Relaxed structures: P63/mmc LaSeF(10-10) on Fm-3m LiF(100)

2 cells of LaSeF(10-10) on 9 of LiF(100), with [1-210] along [011]; the film is strained by +2.7% and +0.0% in the plane and −0.6% along its normal. The learned potential PET-MAD placed the film on the substrate, for up to three pairs of terminations. DFT then relaxed up to 6 Å on each side of the interface, with the rest of the substrate held and the rest of the film rigid, and the same atoms of each slab alone.

The interface (101 F, 20 La, 81 Li and 20 Se atoms), relaxed in r2SCAN+rVV10:
222
Lattice="8.4139 0 0 0 8.4139 0 0 0 50.4" pbc="T T F"
F 1.407 1.402 6.754
F 4.212 1.402 6.754
F 7.016 1.402 6.754
Li 0.002 2.803 6.836
Li 2.806 2.803 6.836
Li 5.611 2.803 6.836
F 1.407 4.207 6.754
F 4.212 4.207 6.754
F 7.016 4.207 6.754
Li 0.002 5.607 6.836
Li 2.806 5.607 6.836
Li 5.611 5.607 6.836
F 1.407 7.011 6.754
F 4.212 7.011 6.754
F 7.016 7.011 6.754
Li 0.002 8.412 6.836
Li 2.806 8.412 6.836
Li 5.611 8.412 6.836
F 0.003 -0.001 8.781
F 2.807 -0.001 8.781
F 5.612 -0.001 8.781
Li 1.407 1.404 8.77
Li 4.211 1.404 8.77
Li 7.016 1.404 8.77
F 0.003 2.804 8.781
F 2.807 2.804 8.781
F 5.612 2.804 8.781
Li 1.407 4.209 8.77
Li 4.211 4.209 8.77
Li 7.016 4.209 8.77
F 0.003 5.609 8.781
F 2.807 5.609 8.781
F 5.612 5.609 8.781
Li 1.407 7.013 8.77
Li 4.211 7.013 8.77
Li 7.016 7.013 8.77
Li 0 0 10.77
Li 2.805 0 10.77
Li 5.609 0 10.77
F 1.402 1.402 10.77
F 4.207 1.402 10.77
F 7.012 1.402 10.77
Li 0 2.805 10.77
Li 2.805 2.805 10.77
Li 5.609 2.805 10.77
F 1.402 4.207 10.77
F 4.207 4.207 10.77
F 7.012 4.207 10.77
Li 0 5.609 10.77
Li 2.805 5.609 10.77
Li 5.609 5.609 10.77
F 1.402 7.012 10.77
F 4.207 7.012 10.77
F 7.012 7.012 10.77
F 0 0 12.753
F 2.805 0 12.753
F 5.609 0 12.753
Li 1.402 1.402 12.753
Li 4.207 1.402 12.753
Li 7.012 1.402 12.753
F 0 2.805 12.753
F 2.805 2.805 12.753
F 5.609 2.805 12.753
Li 1.402 4.207 12.753
Li 4.207 4.207 12.753
Li 7.012 4.207 12.753
F 0 5.609 12.753
F 2.805 5.609 12.753
F 5.609 5.609 12.753
Li 1.402 7.012 12.753
Li 4.207 7.012 12.753
Li 7.012 7.012 12.753
Li 0 0 14.736
Li 2.805 0 14.736
Li 5.609 0 14.736
F 1.402 1.402 14.736
F 4.207 1.402 14.736
F 7.012 1.402 14.736
Li 0 2.805 14.736
Li 2.805 2.805 14.736
Li 5.609 2.805 14.736
F 1.402 4.207 14.736
F 4.207 4.207 14.736
F 7.012 4.207 14.736
Li 0 5.609 14.736
Li 2.805 5.609 14.736
Li 5.609 5.609 14.736
F 1.402 7.012 14.736
F 4.207 7.012 14.736
F 7.012 7.012 14.736
F 0 0 16.719
F 2.805 0 16.719
F 5.609 0 16.719
Li 1.402 1.402 16.719
Li 4.207 1.402 16.719
Li 7.012 1.402 16.719
F 0 2.805 16.719
F 2.805 2.805 16.719
F 5.609 2.805 16.719
Li 1.402 4.207 16.719
Li 4.207 4.207 16.719
Li 7.012 4.207 16.719
F 0 5.609 16.719
F 2.805 5.609 16.719
F 5.609 5.609 16.719
Li 1.402 7.012 16.719
Li 4.207 7.012 16.719
Li 7.012 7.012 16.719
Li 0 0 18.702
Li 2.803 -0.001 18.7
Li 5.608 -0.001 18.692
F 1.403 1.397 18.715
F 4.191 1.406 18.705
F 7.028 1.405 18.706
Li 0.006 2.813 18.706
Li 2.794 2.811 18.71
Li 5.606 2.813 18.709
F 1.403 4.207 18.718
F 4.19 4.207 18.709
F 7.03 4.207 18.708
Li 0.008 5.602 18.709
Li 2.795 5.601 18.708
Li 5.609 5.6 18.71
F 1.403 7.017 18.715
F 4.191 7.009 18.705
F 7.028 7.009 18.706
F 5.61 0.001 20.607
Li 1.402 1.395 20.696
Li 4.19 1.427 20.686
Li 7.029 1.425 20.688
F 0.029 2.792 20.74
F 2.776 2.792 20.738
F 5.611 2.829 20.655
Li 4.183 4.209 20.718
Li 7.036 4.206 20.718
F 0.029 5.622 20.739
F 2.777 5.622 20.738
F 5.611 5.586 20.654
Li 1.403 7.02 20.696
Li 4.191 6.987 20.686
Li 7.027 6.987 20.688
F 0.032 0.001 20.759
F 2.775 0 20.757
Li 1.401 4.205 20.782
Li 5.607 0 22.436
F 4.272 1.438 22.607
F 6.946 1.435 22.615
Li 5.61 2.836 22.598
Li 5.609 5.579 22.601
F 4.274 6.979 22.609
F 6.947 6.98 22.614
F 4.212 4.208 22.707
F 7.008 4.207 22.709
Li 8.258 0.002 22.791
Li 2.834 2.813 22.785
Li 8.386 2.813 22.79
F 1.403 4.207 22.77
Li 2.834 5.6 22.787
Li 8.386 5.598 22.787
Li 2.966 8.412 22.784
F 1.407 1.373 23.136
F 1.41 7.041 23.137
F 3.533 0.004 24.63
F 7.716 -0.001 24.632
La 1.42 0 25.676
La 5.627 0.003 25.832
Se 3.538 2.153 26.867
Se 7.725 2.152 26.867
Se 3.539 6.266 26.867
Se 7.726 6.266 26.868
F 1.425 0.003 28.07
F 5.632 0.002 28.14
La 1.426 4.209 28.079
La 5.633 4.208 28.087
La 3.507 0.003 29.302
La 7.758 0.002 29.302
F 3.523 4.21 29.311
F 7.746 4.208 29.311
Se 1.427 2.109 30.503
Se 5.634 2.113 30.507
Se 1.427 6.308 30.502
Se 5.634 6.305 30.506
F 3.532 0.002 31.714
F 7.739 0.002 31.714
La 3.532 4.209 31.719
La 7.739 4.209 31.719
La 1.428 0.002 32.92
La 5.635 0.002 32.92
F 1.428 4.209 32.925
F 5.635 4.209 32.925
Se 3.532 2.105 34.131
Se 7.739 2.105 34.131
Se 3.531 6.313 34.129
Se 7.738 6.313 34.129
F 1.428 0.002 35.335
F 5.635 0.002 35.335
La 1.428 4.209 35.34
La 5.635 4.209 35.34
La 3.532 0.002 36.542
La 7.739 0.002 36.542
F 3.532 4.209 36.546
F 7.739 4.209 36.546
Se 1.423 6.321 37.749
Se 5.63 6.321 37.749
Se 1.424 2.094 37.751
Se 5.631 2.094 37.751
F 3.532 -0.001 38.95
F 7.739 -0.001 38.95
La 3.534 4.209 38.964
La 7.741 4.209 38.964
La 1.428 -0.001 40.184
La 5.635 -0.001 40.184
F 1.431 4.208 40.159
F 5.638 4.208 40.159
Se 3.534 2.087 41.352
Se 7.741 2.087 41.352
Se 3.531 6.332 41.352
Se 7.738 6.332 41.352
La 1.429 4.209 42.507
La 5.636 4.209 42.507
F 3.533 4.21 43.705
F 7.74 4.21 43.705

The strained slab of P63/mmc LaSeF(10-10) alone (20 F, 20 La and 20 Se atoms), relaxed in r2SCAN+rVV10:
60
Lattice="8.4139 0 0 0 8.4139 0 0 0 33.6" pbc="T T F"
F 3.54 0.001 7.219
F 7.745 0.002 7.219
La 1.435 0.002 8.426
La 5.642 0.001 8.428
Se 3.536 2.13 9.553
Se 7.742 2.13 9.553
Se 3.536 6.288 9.552
Se 7.743 6.288 9.551
F 1.433 0.002 10.764
F 5.64 0.003 10.765
La 1.435 4.209 10.765
La 5.642 4.208 10.765
La 3.537 0.001 11.971
La 7.744 0.002 11.971
F 3.537 4.207 11.977
F 7.744 4.207 11.976
Se 1.434 2.114 13.17
Se 5.642 2.114 13.17
Se 1.434 6.305 13.17
Se 5.641 6.304 13.171
F 3.538 0.003 14.384
F 7.745 0.003 14.384
La 3.538 4.21 14.389
La 7.745 4.21 14.389
La 1.435 0.003 15.591
La 5.642 0.003 15.591
F 1.435 4.21 15.595
F 5.642 4.21 15.595
Se 3.538 2.105 16.802
Se 7.745 2.105 16.802
Se 3.538 6.314 16.799
Se 7.745 6.314 16.799
F 1.435 0.003 18.005
F 5.642 0.003 18.005
La 1.435 4.21 18.011
La 5.642 4.21 18.011
La 3.538 0.003 19.212
La 7.745 0.003 19.212
F 3.538 4.21 19.217
F 7.745 4.21 19.217
Se 1.431 2.094 20.421
Se 5.638 2.094 20.421
Se 1.43 6.322 20.419
Se 5.637 6.322 20.419
F 3.539 0 21.62
F 7.746 0 21.62
La 3.54 4.209 21.634
La 7.747 4.209 21.634
F 1.437 4.209 22.829
F 5.644 4.209 22.829
La 1.434 0 22.855
La 5.641 0 22.855
Se 3.54 2.087 24.022
Se 7.747 2.087 24.022
Se 3.538 6.332 24.022
Se 7.745 6.332 24.022
La 1.435 4.21 25.178
La 5.642 4.21 25.178
F 3.539 4.211 26.375
F 7.746 4.211 26.375
